Relaxed crystal structures

Y2CrC2 (Pnma), relaxed in r2SCAN:
{"group": "Pnma", "cell": {"a": 6.436, "b": 5.076, "c": 9.831}, "sites": [["Y", "4c", 0.8191, 0.25, 0.0561], ["Y", "4c", 0.466, 0.25, 0.7838], ["Cr", "4c", 0.2751, 0.25, 0.1414], ["C", "4c", 0.0439, 0.25, 0.2602], ["C", "4c", 0.1927, 0.25, 0.9648]]}

CaYMnC2 (Pnma), relaxed in r2SCAN:
{"group": "Pnma", "cell": {"a": 6.24, "b": 5.069, "c": 10.12}, "sites": [["Y", "4c", 0.813, 0.25, 0.057], ["Ca", "4c", 0.466, 0.25, 0.7821], ["Mn", "4c", 0.2727, 0.25, 0.1489], ["C", "4c", 0.037, 0.25, 0.2585], ["C", "4c", 0.201, 0.25, 0.9811]]}

CaLaMnC2 (Pnma), relaxed in r2SCAN:
{"group": "Pnma", "cell": {"a": 6.196, "b": 5.168, "c": 10.866}, "sites": [["La", "4c", 0.7729, 0.25, 0.0491], ["Ca", "4c", 0.4697, 0.25, 0.7736], ["Mn", "4c", 0.2621, 0.25, 0.1582], ["C", "4c", 0.0144, 0.25, 0.251], ["C", "4c", 0.2446, 0.25, 0.998]]}

CaCrC (P63/mmc), relaxed in r2SCAN:
{"group": "P6_3/mmc", "cell": {"a": 3.407, "c": 9.218}, "sites": [["Ca", "2a", 0, 0, 0], ["Cr", "2c", "1/3", "2/3", 0.25], ["C", "2d", "1/3", "2/3", 0.75]]}

NaMnC (P4/nmm), relaxed in r2SCAN:
{"group": "P4/nmm", "origin": 2, "cell": {"a": 3.788, "c": 5.468}, "sites": [["Mn", "2a", 0.75, 0.25, 0], ["C", "2c", 0.25, 0.25, 0.131], ["Na", "2c", 0.25, 0.25, 0.6058]]}

LiMnC (P4/nmm), relaxed in r2SCAN:
{"group": "P4/nmm", "origin": 2, "cell": {"a": 3.74, "c": 4.696}, "sites": [["Mn", "2a", 0.75, 0.25, 0], ["C", "2c", 0.25, 0.25, 0.1423], ["Li", "2c", 0.25, 0.25, 0.5902]]}

LiMnC (P4/nmm), relaxed in PBEsol:
{"group": "P4/nmm", "origin": 2, "cell": {"a": 3.613, "c": 4.645}, "sites": [["Mn", "2a", 0.75, 0.25, 0], ["C", "2c", 0.25, 0.25, 0.1263], ["Li", "2c", 0.25, 0.25, 0.5841]]}

LiMnC (Pbcm), relaxed in r2SCAN:
{"group": "Pbcm", "cell": {"a": 4.689, "b": 5.246, "c": 5.236}, "sites": [["Li", "4d", 0.0835, 0.1095, 0.25], ["Mn", "4c", 0.5386, 0.25, 0], ["C", "4d", 0.3492, 0.4785, 0.25]]}

MgCrC (Pbcm), relaxed in r2SCAN:
{"group": "Pbcm", "cell": {"a": 4.774, "b": 5.424, "c": 5.46}, "sites": [["Mg", "4d", 0.078, 0.1111, 0.25], ["Cr", "4c", 0.5676, 0.25, 0], ["C", "4d", 0.4109, 0.4701, 0.25]]}
